Relaxed surfaces of Mn3FeCo4Sb2 (I4/mmm)

Miller indices refer to the conventional cell with roughly a = 4.1 Å, c = 17.4 Å. A slab's termination, or an adsorbate's site, needn't be the most stable one. Unless it was free, the lattice is the bulk crystal's, which may come from another functional.

A (001) slab with H added as an adsorbate (32 Co, 8 Fe, 1 H, 24 Mn and 16 Sb atoms, net moment 0.8 μB), relaxed in r2SCAN with the first 40 atoms held:
81
Lattice="8.1643 0 0 0 8.1643 0 0 0 29.1278" pbc="T T F"
Sb 2.041 2.041 5.838
Sb 6.123 2.041 5.838
Sb 2.041 6.123 5.838
Sb 6.123 6.123 5.838
Mn 0 0 6.063
Mn 4.082 0 6.063
Mn 0 4.082 6.063
Mn 4.082 4.082 6.063
Co 2.041 0 7.526
Co 6.123 0 7.526
Co 0 2.041 7.526
Co 4.082 2.041 7.526
Co 2.041 4.082 7.526
Co 6.123 4.082 7.526
Co 0 6.123 7.526
Co 4.082 6.123 7.526
Fe 0 0 8.931
Fe 4.082 0 8.931
Mn 2.041 2.041 8.916
Mn 6.123 2.041 8.916
Fe 0 4.082 8.931
Fe 4.082 4.082 8.931
Mn 2.041 6.123 8.916
Mn 6.123 6.123 8.916
Co 2.041 0 10.325
Co 6.123 0 10.325
Co 0 2.041 10.325
Co 4.082 2.041 10.325
Co 2.041 4.082 10.325
Co 6.123 4.082 10.325
Co 0 6.123 10.325
Co 4.082 6.123 10.325
Mn 0 0 11.856
Mn 4.082 0 11.856
Sb 2.041 2.041 11.939
Sb 6.123 2.041 11.939
Mn 0 4.082 11.856
Mn 4.082 4.082 11.856
Sb 2.041 6.123 11.939
Sb 6.123 6.123 11.939
Sb 0 0 14.689
Sb 4.082 0 14.689
Sb 0 4.082 14.689
Sb 4.082 4.082 14.689
Mn 2.041 2.041 14.771
Mn 6.123 2.041 14.771
Mn 2.041 6.123 14.771
Mn 6.123 6.123 14.772
Co 2.041 0.002 16.302
Co 6.123 0.001 16.303
Co 0.002 2.041 16.302
Co 4.08 2.041 16.302
Co 2.041 4.08 16.302
Co 6.123 4.081 16.303
Co 0.001 6.123 16.303
Co 4.081 6.123 16.303
Mn 0.002 0.002 17.713
Mn 4.08 0.002 17.713
Fe 2.041 2.041 17.708
Fe 6.123 2.041 17.697
Mn 0.002 4.08 17.713
Mn 4.08 4.08 17.713
Fe 2.041 6.123 17.697
Fe 6.123 6.123 17.697
Co 2.041 0.002 19.102
Co 6.123 0 19.096
Co 0.002 2.041 19.102
Co 4.08 2.041 19.102
Co 2.041 4.08 19.102
Co 6.123 4.082 19.096
Co 0 6.123 19.096
Co 4.082 6.123 19.096
Mn 2.041 2.041 20.646
Mn 6.123 2.041 20.558
Mn 2.041 6.123 20.558
Mn 6.123 6.123 20.559
Sb 0.006 0.006 20.79
Sb 4.077 0.006 20.79
Sb 0.006 4.077 20.79
Sb 4.077 4.077 20.79
H 2.041 2.041 22.273

A (001) slab with CO added as an adsorbate (1 C, 32 Co, 8 Fe, 24 Mn, 1 O and 16 Sb atoms), relaxed in r2SCAN with the first 40 atoms held:
82
Lattice="8.1643 0 0 0 8.1643 0 0 0 29.1278" pbc="T T F"
Sb 2.041 2.041 5.838
Sb 6.123 2.041 5.838
Sb 2.041 6.123 5.838
Sb 6.123 6.123 5.838
Mn 0 0 6.063
Mn 4.082 0 6.063
Mn 0 4.082 6.063
Mn 4.082 4.082 6.063
Co 2.041 0 7.526
Co 6.123 0 7.526
Co 0 2.041 7.526
Co 4.082 2.041 7.526
Co 2.041 4.082 7.526
Co 6.123 4.082 7.526
Co 0 6.123 7.526
Co 4.082 6.123 7.526
Fe 0 0 8.931
Fe 4.082 0 8.931
Mn 2.041 2.041 8.916
Mn 6.123 2.041 8.916
Fe 0 4.082 8.931
Fe 4.082 4.082 8.931
Mn 2.041 6.123 8.916
Mn 6.123 6.123 8.916
Co 2.041 0 10.325
Co 6.123 0 10.325
Co 0 2.041 10.325
Co 4.082 2.041 10.325
Co 2.041 4.082 10.325
Co 6.123 4.082 10.325
Co 0 6.123 10.325
Co 4.082 6.123 10.325
Mn 0 0 11.856
Mn 4.082 0 11.856
Sb 2.041 2.041 11.939
Sb 6.123 2.041 11.939
Mn 0 4.082 11.856
Mn 4.082 4.082 11.856
Sb 2.041 6.123 11.939
Sb 6.123 6.123 11.939
Sb 0.001 0.001 14.683
Sb 4.082 0.001 14.683
Sb 0.001 4.082 14.683
Sb 4.082 4.082 14.683
Mn 2.041 2.041 14.771
Mn 6.123 2.041 14.773
Mn 2.041 6.123 14.773
Mn 6.123 6.123 14.771
Co 2.041 0.001 16.304
Co 6.123 0.002 16.303
Co 0.001 2.041 16.304
Co 4.081 2.041 16.304
Co 2.041 4.081 16.304
Co 6.123 4.081 16.303
Co 0.002 6.123 16.303
Co 4.081 6.123 16.303
Mn 0.004 0.004 17.711
Mn 4.078 0.004 17.711
Fe 2.041 2.041 17.707
Fe 6.123 2.041 17.699
Mn 0.004 4.078 17.711
Mn 4.078 4.078 17.711
Fe 2.041 6.123 17.699
Fe 6.123 6.123 17.691
Co 2.041 0.014 19.116
Co 6.123 0 19.093
Co 0.014 2.041 19.116
Co 4.068 2.041 19.116
Co 2.041 4.068 19.116
Co 6.123 4.082 19.093
Co 0 6.123 19.093
Co 4.082 6.123 19.093
Mn 6.123 2.041 20.561
Mn 2.041 6.123 20.561
Mn 6.123 6.123 20.556
Mn 2.041 2.041 20.666
Sb 4.092 4.092 20.784
Sb 8.154 4.092 20.784
Sb 4.092 8.154 20.784
Sb 8.154 8.154 20.784
C 2.041 2.041 22.724
O 2.041 2.041 23.859

A (001) slab (32 Co, 8 Fe, 24 Mn and 16 Sb atoms), relaxed in r2SCAN with the first 40 atoms held:
80
Lattice="8.1643 0 0 0 8.1643 0 0 0 29.1278" pbc="T T F"
Sb 2.041 2.041 5.838
Sb 6.123 2.041 5.838
Sb 2.041 6.123 5.838
Sb 6.123 6.123 5.838
Mn 0 0 6.063
Mn 4.082 0 6.063
Mn 0 4.082 6.063
Mn 4.082 4.082 6.063
Co 2.041 0 7.526
Co 6.123 0 7.526
Co 0 2.041 7.526
Co 4.082 2.041 7.526
Co 2.041 4.082 7.526
Co 6.123 4.082 7.526
Co 0 6.123 7.526
Co 4.082 6.123 7.526
Fe 0 0 8.931
Fe 4.082 0 8.931
Mn 2.041 2.041 8.916
Mn 6.123 2.041 8.916
Fe 0 4.082 8.931
Fe 4.082 4.082 8.931
Mn 2.041 6.123 8.916
Mn 6.123 6.123 8.916
Co 2.041 0 10.325
Co 6.123 0 10.325
Co 0 2.041 10.325
Co 4.082 2.041 10.325
Co 2.041 4.082 10.325
Co 6.123 4.082 10.325
Co 0 6.123 10.325
Co 4.082 6.123 10.325
Mn 0 0 11.856
Mn 4.082 0 11.856
Sb 2.041 2.041 11.939
Sb 6.123 2.041 11.939
Mn 0 4.082 11.856
Mn 4.082 4.082 11.856
Sb 2.041 6.123 11.939
Sb 6.123 6.123 11.939
Sb 0 0 14.684
Sb 4.082 0 14.684
Sb 0 4.082 14.684
Sb 4.082 4.082 14.684
Mn 2.041 2.041 14.773
Mn 6.123 2.041 14.773
Mn 2.041 6.123 14.773
Mn 6.123 6.123 14.773
Co 2.041 0 16.304
Co 6.123 0 16.303
Co 0 2.041 16.304
Co 4.082 2.041 16.304
Co 2.041 4.082 16.304
Co 6.123 4.082 16.303
Co 0 6.123 16.303
Co 4.082 6.123 16.303
Mn 0 0 17.712
Mn 4.082 0 17.712
Fe 2.041 2.041 17.701
Fe 6.123 2.041 17.699
Mn 0 4.082 17.712
Mn 4.082 4.082 17.712
Fe 2.041 6.123 17.699
Fe 6.123 6.123 17.7
Co 2.041 0 19.103
Co 6.123 0 19.104
Co 0 2.041 19.103
Co 4.082 2.041 19.103
Co 2.041 4.082 19.103
Co 6.123 4.082 19.104
Co 0 6.123 19.104
Co 4.082 6.123 19.104
Mn 2.041 2.041 20.567
Mn 6.123 2.041 20.567
Mn 2.041 6.123 20.567
Mn 6.123 6.123 20.569
Sb 0 0 20.799
Sb 4.082 0 20.799
Sb 0 4.082 20.799
Sb 4.082 4.082 20.799
